Relaxed point defects in CdBe4Te5 (I-4m2)

Each is one defect in a periodic cell, named by the atoms that it adds and removes. Nearby atoms may have rearranged, and its site needn't be the most stable one. Unless it was free, the lattice is the bulk crystal's, which may come from another functional.

One interstitial H atom (Be36Cd9HTe45, charge +1), loosely relaxed in HSE06:
91
Lattice="12.2214 0 0 0 12.2214 0 6.1107 6.1107 14.8051" pbc="T T T"
Cd 4.089 4.044 0.027
Cd 8.093 4.047 0.026
Cd 4.08 12.188 0.005
Cd 8.115 12.191 0.004
H 12.232 3.515 1.643
Te 4.063 2 1.913
Te 8.135 2.003 1.91
Te 4.069 6.092 1.894
Te 8.12 6.094 1.893
Te 12.205 6.135 1.886
Te 4.065 10.156 1.899
Te 8.131 10.158 1.897
Te 12.208 10.267 1.898
Te 12.213 1.891 2.051
Be 2.054 6.082 3.245
Be 10.138 6.083 3.244
Be 2.102 1.98 3.349
Be 6.1 2.007 3.267
Be 10.099 1.985 3.344
Be 6.096 6.086 3.261
Be 2.042 10.168 3.252
Be 6.098 10.158 3.257
Be 10.154 10.168 3.252
Te 6.096 4.048 4.638
Te 2.028 4.053 4.644
Te 10.165 4.055 4.643
Te 2.017 8.123 4.621
Te 6.096 8.124 4.637
Te 10.176 8.123 4.622
Te 6.097 12.193 4.644
Te 2.047 12.17 4.684
Te 10.148 12.174 4.68
Be 4.071 4.056 6.027
Be 8.121 4.056 6.026
Be 12.206 4.054 6.019
Be 4.06 8.123 6.014
Be 8.132 8.123 6.013
Be 12.207 8.123 6.011
Be 4.085 12.19 6.05
Be 8.109 12.19 6.048
Be 12.206 12.193 6.035
Te 4.058 6.092 7.397
Te 8.133 6.092 7.396
Te 12.205 6.09 7.39
Te 4.063 10.15 7.406
Te 8.129 10.15 7.405
Te 12.206 10.155 7.397
Te 4.061 14.24 7.4
Te 8.129 14.24 7.399
Te 12.204 14.242 7.386
Be 6.095 6.085 8.772
Be 10.17 6.086 8.771
Be 14.24 6.086 8.769
Be 6.095 10.161 8.78
Be 10.169 10.165 8.773
Be 14.242 10.165 8.773
Be 6.095 14.242 8.778
Be 10.172 14.247 8.765
Be 14.237 14.248 8.763
Te 10.175 8.126 10.147
Te 14.234 8.125 10.146
Te 10.181 12.214 10.138
Te 14.226 12.215 10.136
Te 6.094 8.122 10.151
Te 6.093 12.201 10.156
Te 6.095 16.275 10.16
Te 10.171 16.275 10.153
Te 14.24 16.275 10.152
Be 8.13 8.112 11.509
Be 12.204 8.125 11.544
Be 16.277 8.113 11.507
Be 8.153 12.22 11.507
Be 12.203 12.205 11.541
Be 16.252 12.222 11.505
Be 8.135 16.274 11.532
Be 12.206 16.275 11.54
Be 16.276 16.275 11.531
Te 8.23 10.168 12.843
Te 16.173 10.169 12.839
Te 8.172 6.098 12.881
Te 12.208 6.09 12.895
Te 16.241 6.101 12.88
Te 12.202 10.161 12.897
Te 8.137 14.241 12.893
Te 12.202 14.239 12.889
Te 16.273 14.242 12.892
Cd 6.087 10.715 14.4
Cd 6.096 6.11 14.678
Cd 10.177 14.237 14.794
Cd 14.231 14.239 14.792
Cd 18.315 14.358 14.786

One interstitial H atom (Be36Cd9HTe45, atomic moments summing to 0.5 μB), relaxed in HSE06:
91
Lattice="12.2214 0 0 0 12.2214 0 6.1107 6.1107 14.8051" pbc="T T T"
Cd 4.053 4.063 0.009
Cd 8.153 4.06 0.001
Cd 12.206 8.051 0.021
Cd 12.21 12.148 0.023
Cd 4.065 12.212 0.013
Cd 8.133 12.211 0.011
H 12.046 2.849 0.593
Te 4.061 2.026 1.918
Te 8.148 2.026 1.915
Te 12.216 6.002 1.93
Te 4.068 6.105 1.9
Te 8.134 6.102 1.896
Te 12.209 10.098 1.917
Te 4.061 10.169 1.91
Te 8.134 10.168 1.908
Te 12.215 1.749 2.179
Be 10.162 6.079 3.25
Be 2.081 2.001 3.348
Be 6.105 2.026 3.261
Be 10.128 1.99 3.348
Be 2.044 6.082 3.255
Be 6.102 6.098 3.254
Be 10.167 10.149 3.266
Be 2.029 10.152 3.268
Be 6.099 10.17 3.261
Te 6.1 4.066 4.645
Te 2.031 8.118 4.649
Te 6.1 8.133 4.645
Te 10.169 8.115 4.646
Te 2.042 4.065 4.663
Te 10.157 4.063 4.659
Te 2.056 12.171 4.694
Te 6.099 12.206 4.652
Te 10.14 12.166 4.694
Be 4.072 4.071 6.036
Be 8.127 4.07 6.034
Be 12.207 4.074 6.013
Be 4.067 8.132 6.031
Be 8.132 8.131 6.03
Be 12.209 8.129 6.02
Be 12.207 12.203 6.035
Be 4.084 12.195 6.058
Be 8.113 12.193 6.058
Te 4.065 6.104 7.413
Te 8.13 6.103 7.413
Te 12.207 6.1 7.402
Te 4.07 10.162 7.423
Te 8.124 10.161 7.422
Te 12.206 10.164 7.403
Te 4.066 14.257 7.407
Te 8.13 14.257 7.406
Te 12.204 14.268 7.38
Be 6.097 6.112 8.792
Be 10.173 6.105 8.782
Be 14.241 6.105 8.781
Be 6.097 10.176 8.801
Be 10.172 10.177 8.782
Be 14.241 10.179 8.78
Be 6.098 14.271 8.785
Be 10.179 14.275 8.765
Be 14.232 14.28 8.759
Te 6.096 12.238 10.148
Te 10.191 12.242 10.126
Te 14.211 12.249 10.116
Te 6.095 8.144 10.174
Te 10.176 8.138 10.16
Te 14.233 8.138 10.157
Te 6.094 16.306 10.175
Te 10.166 16.299 10.169
Te 14.243 16.301 10.168
Be 8.136 8.154 11.537
Be 16.272 8.159 11.531
Be 12.204 12.222 11.543
Be 8.165 12.27 11.493
Be 16.238 12.283 11.475
Be 12.205 8.144 11.558
Be 8.128 16.314 11.565
Be 12.205 16.294 11.553
Be 16.28 16.321 11.566
Te 8.231 10.238 12.798
Te 16.171 10.254 12.767
Te 8.131 6.135 12.921
Te 12.208 6.105 12.91
Te 16.286 6.142 12.921
Te 12.207 10.18 12.906
Te 8.128 14.267 12.902
Te 12.206 14.253 12.9
Te 16.284 14.272 12.899
Cd 6.082 10.503 14.453
Cd 10.17 14.254 14.8
Cd 14.246 14.252 14.798

One interstitial H atom (Be36Cd9HTe45, charge -1), relaxed in HSE06:
91
Lattice="12.2214 0 0 0 12.2214 0 6.1107 6.1107 14.8051" pbc="T T T"
Cd 8.135 4.089 0.006
Cd 3.984 8.238 0.018
Cd 4.008 12.145 0.042
Te 8.286 10.2 1.832
Te 12.313 10.161 1.844
Te 12.208 2.038 1.892
Te 4.044 2.054 1.868
Te 8.126 2.051 1.908
Te 4.071 6.135 1.887
Te 8.144 6.121 1.913
Te 12.222 6.106 1.897
Te 4.159 10.178 1.926
Be 2.031 2.045 3.247
Be 6.074 2.109 3.229
Be 2.048 6.114 3.248
Be 2.115 10.186 3.181
Be 10.31 10.168 3.169
Be 10.173 2.04 3.252
Be 6.1 6.127 3.258
Be 10.191 6.104 3.265
Be 6.877 10.264 3.796
Te 2.025 4.08 4.637
Te 10.202 8.141 4.638
Te 2.05 8.158 4.622
H 8.058 10.288 4.631
Te 2.016 12.22 4.621
Te 10.235 12.188 4.57
Te 5.992 12.352 4.636
Te 6.105 4.106 4.653
Te 10.17 4.069 4.65
Te 6.145 8.114 4.698
Be 8.084 11.469 5.467
Be 4.061 4.083 6.019
Be 12.212 4.072 6.02
Be 12.235 8.143 6.007
Be 4.074 8.155 6.019
Be 4.015 12.245 6.037
Be 12.214 12.227 6.013
Be 8.142 4.033 6.083
Be 8.168 8.057 6.091
Te 4.065 6.12 7.408
Te 8.161 6.064 7.444
Te 12.219 6.112 7.405
Te 4.058 10.195 7.397
Te 12.218 10.186 7.394
Te 8.149 14.244 7.394
Te 4.056 14.28 7.415
Te 12.203 14.264 7.404
Te 8.142 10.089 7.45
Be 6.104 6.11 8.792
Be 10.191 6.104 8.807
Be 14.249 6.116 8.789
Be 6.09 10.187 8.783
Be 10.19 10.193 8.786
Be 14.245 10.194 8.783
Be 6.15 14.289 8.753
Be 10.129 14.3 8.766
Be 14.24 14.278 8.782
Te 6.099 12.234 10.142
Te 10.176 12.238 10.147
Te 6.089 8.155 10.168
Te 10.184 8.157 10.172
Te 14.242 8.157 10.171
Te 14.24 12.235 10.165
Te 6.085 16.306 10.172
Te 10.191 16.306 10.191
Te 14.238 16.307 10.18
Be 8.135 8.158 11.544
Be 8.135 12.223 11.518
Be 16.289 12.232 11.535
Be 8.127 16.313 11.541
Be 12.207 8.153 11.57
Be 16.281 8.153 11.556
Be 12.196 12.24 11.551
Be 12.209 16.312 11.581
Be 16.279 16.307 11.557
Te 8.134 6.129 12.89
Te 12.174 6.128 12.931
Te 16.271 6.124 12.909
Te 8.134 10.198 12.889
Te 12.208 10.201 12.907
Te 16.282 10.197 12.901
Te 8.127 14.254 12.859
Te 12.169 14.265 12.919
Te 16.263 14.259 12.899
Cd 14.221 6.147 14.796
Cd 18.325 6.111 14.795
Cd 6.107 10.184 14.797
Cd 10.162 10.211 14.799
Cd 6.106 14.233 14.769
Cd 14.21 14.246 14.794
